Relaxed surfaces of BaNiO3 (P63/mmc)

Miller indices refer to the conventional cell with roughly a = 5.6 Å, c = 4.8 Å. A slab's termination, or an adsorbate's site, needn't be the most stable one. Unless it was free, the lattice is the bulk crystal's, which may come from another functional.

A (11-22) slab (12 Ba, 12 Ni and 36 O atoms), relaxed in r2SCAN+U with the first 24 atoms held:
60
Lattice="7.4005 0 0 0 9.7868 0 0 0 26.7469" pbc="T T F"
Ba 6.015 1.631 11.549
Ba 2.315 3.262 11.549
O 6.015 6.331 11.549
O 2.315 8.35 11.549
O 1.364 0.719 12.353
O 5.065 4.175 12.353
Ni 3.086 0 12.461
Ni 6.787 4.893 12.461
O 1.108 5.612 12.57
O 4.808 9.068 12.57
O 3.858 1.437 13.373
O 0.158 3.456 13.373
Ba 3.858 6.525 13.373
Ba 0.158 8.156 13.373
O 6.608 5.612 14.177
O 2.908 9.068 14.177
Ni 4.629 0 14.286
Ni 0.929 4.893 14.286
O 6.351 0.719 14.394
O 2.651 4.175 14.394
Ba 1.701 1.631 15.198
Ba 5.401 3.262 15.198
O 1.701 6.331 15.198
O 5.401 8.35 15.198
O 5.659 0.504 8.416
Ba 3.287 1.638 8.389
Ba 6.987 3.256 8.389
O 1.959 4.389 8.416
Ni 3.564 5.1 8.716
Ni 7.265 9.58 8.716
O 5.382 5.586 8.858
O 1.682 9.094 8.858
O 0.989 1.664 9.801
O 4.689 3.229 9.801
Ba 0.954 6.565 9.938
Ba 4.654 8.115 9.938
O 3.507 5.586 10.469
O 7.208 9.094 10.469
Ni 1.529 0.055 10.578
Ni 5.23 4.838 10.578
O 3.305 0.685 10.748
O 7.006 4.209 10.748
O 4.462 0.701 15.978
O 0.762 4.193 15.978
Ni 2.462 4.896 16.12
Ni 6.162 9.784 16.12
O 4.26 5.608 16.354
O 0.56 9.072 16.354
O 6.973 1.389 17.015
O 3.273 3.504 17.015
Ba 7.139 6.462 17.191
Ba 3.439 8.218 17.191
O 2.311 5.677 17.8
O 6.011 9.003 17.8
Ni 0.251 0.004 17.971
Ni 3.951 4.89 17.971
O 1.959 0.263 18.564
O 5.659 4.63 18.564
O 5.12 5.886 18.984
O 1.42 8.795 18.984

A (11-21) slab (10 Ba, 10 Ni and 30 O atoms), relaxed in r2SCAN+U with the first 17 atoms held:
50
Lattice="7.4005 0 0 0.9292 7.3419 0 0 0 27.8156" pbc="T T F"
O 2.315 2.998 11.693
Ni 1.543 1.36 12.156
O 1.701 7.064 12.619
O 3.265 0.962 12.764
Ba 7.558 4.488 12.764
O 4.808 3.28 12.909
Ni 3.086 2.72 13.372
O 1.364 2.161 13.835
Ba 6.015 0.953 13.98
O 2.908 4.479 13.98
O 5.401 5.718 14.125
Ni 4.629 4.08 14.588
O 3.858 2.443 15.051
O 6.351 3.682 15.196
Ba 3.244 7.208 15.196
O 7.894 6 15.341
Ni 6.173 5.441 15.804
O 5.679 2.816 8.139
O 6.963 5.11 8.112
Ba 2.438 6.27 8.258
Ni 5.242 4.45 8.578
O 3.461 4.069 8.869
O 4.992 6.358 9.068
Ba 0.671 2.939 9.224
O 6.664 0.254 9.26
Ni 6.731 6.007 9.689
Ba 4.453 1.729 10.175
O 5.954 4.376 10.226
O 1.721 0.553 10.444
O 1.061 5.57 10.355
Ni 8.307 7.341 10.942
O 6.581 6.829 11.402
O 7.223 1.766 11.54
Ba 3.908 5.598 11.616
O 4.443 4.876 16.276
Ba 1.716 3.759 16.461
O 6.005 7.19 16.462
O 0.218 1.073 16.571
Ni 7.746 6.781 17.059
Ba 5.478 2.476 17.529
O 6.911 5.148 17.473
O 2.102 6.395 17.622
O 2.822 1.436 17.801
Ni 0.996 0.803 18.268
O 6.693 0.277 18.685
O 0.882 2.565 18.824
Ba 4.519 6.128 18.751
O 3.67 3.625 19.179
Ni 2.564 2.304 19.336
O 1.916 0.696 19.881

A (20-21) slab (20 Ba, 20 Ni and 60 O atoms), relaxed in r2SCAN+U:
100
Lattice="11.1035 0 0 -2.8754 10.9289 0 0 0 26.6894" pbc="T T F"
O 3.803 10.395 7.99
Ni 5.459 10.229 8.181
O 5.265 4.302 8.505
O 6.891 9.341 8.702
O 9.158 0.723 8.834
O 0.743 1.444 8.803
O -1.505 10.038 8.778
Ba 6.711 2.245 8.873
Ba 5.613 6.716 8.908
Ni 7.969 10.858 8.856
O 0.252 4.643 9.028
O -0.361 6.998 9.017
Ba 2.878 3.681 9.099
O 3.493 0.916 9.239
Ni 9.655 5.448 9.233
Ba 1.547 9.198 9.161
O 8.103 6.338 9.344
O 8.746 3.912 9.367
O 2.405 6.474 9.381
Ni 1.839 0.474 9.927
Ni 0.74 6.037 10.122
O 0.08 0 10.621
Ba -0.474 2.781 10.898
O -0.916 5.598 10.935
Ba -1.889 8.263 10.872
O 5.593 0.185 10.963
Ni 3.915 1.02 11.046
O 4.956 2.571 10.993
O 2.243 1.863 11.142
O 3.892 8.147 11.086
O 0.008 10.381 11.118
O 4.523 5.748 11.166
Ni 2.836 6.594 11.19
O 1.823 5.034 11.315
O 1.189 7.46 11.292
Ba 5.708 10.277 11.426
O 7.651 1.995 11.456
Ba 7.324 4.84 11.488
O 6.552 7.59 11.596
Ni 5.979 1.556 12.176
Ni 4.883 7.151 12.322
O 4.31 1.117 12.881
O 3.221 6.715 13.031
Ba 3.641 3.881 13.113
Ba 2.229 9.345 13.14
O 9.725 1.236 13.174
O 9.101 3.639 13.164
Ni 8.059 2.093 13.274
O 8.624 6.848 13.316
O 7.998 9.259 13.322
O 7.021 0.536 13.367
O 6.394 2.946 13.373
Ni 6.96 7.701 13.415
Ba 1.686 0.45 13.549
O 5.917 6.155 13.526
O 5.294 8.558 13.516
Ba 0.274 5.913 13.576
O 0.694 3.079 13.659
O -0.395 8.677 13.809
Ni 10.135 2.643 14.368
Ni -2.064 8.238 14.514
O 8.467 2.204 15.094
Ba 7.695 4.954 15.202
O 7.368 7.799 15.234
Ba 6.436 10.446 15.263
O 2.726 2.334 15.398
O 2.092 4.76 15.374
Ni 1.079 3.2 15.5
O -0.608 4.046 15.524
O 1.672 7.931 15.548
O 0.023 1.647 15.604
Ni 0 8.774 15.644
O 1.032 10.342 15.571
O -1.041 7.223 15.696
O -1.678 9.609 15.726
Ba 5.804 1.531 15.818
O 4.831 4.197 15.755
Ba 4.389 7.013 15.792
O 3.835 9.794 16.069
Ni 3.175 3.757 16.567
Ni 2.076 9.32 16.763
O 1.51 3.32 17.308
O 6.915 3.456 17.345
O 6.273 5.883 17.323
Ba 2.368 0.596 17.528
Ni 5.363 4.346 17.456
O 0.422 8.878 17.451
Ba 1.037 6.113 17.591
O 4.276 2.796 17.672
O 3.663 5.151 17.661
Ba 9.405 3.078 17.782
Ba 8.307 7.55 17.816
Ni 4.174 9.865 17.834
O 3.172 8.35 17.887
O 5.86 9.071 17.855
O 2.544 10.685 17.911
O 8.127 0.453 17.988
O -1.35 5.492 18.184
Ni 6.684 10.494 18.508
O 8.34 10.328 18.699
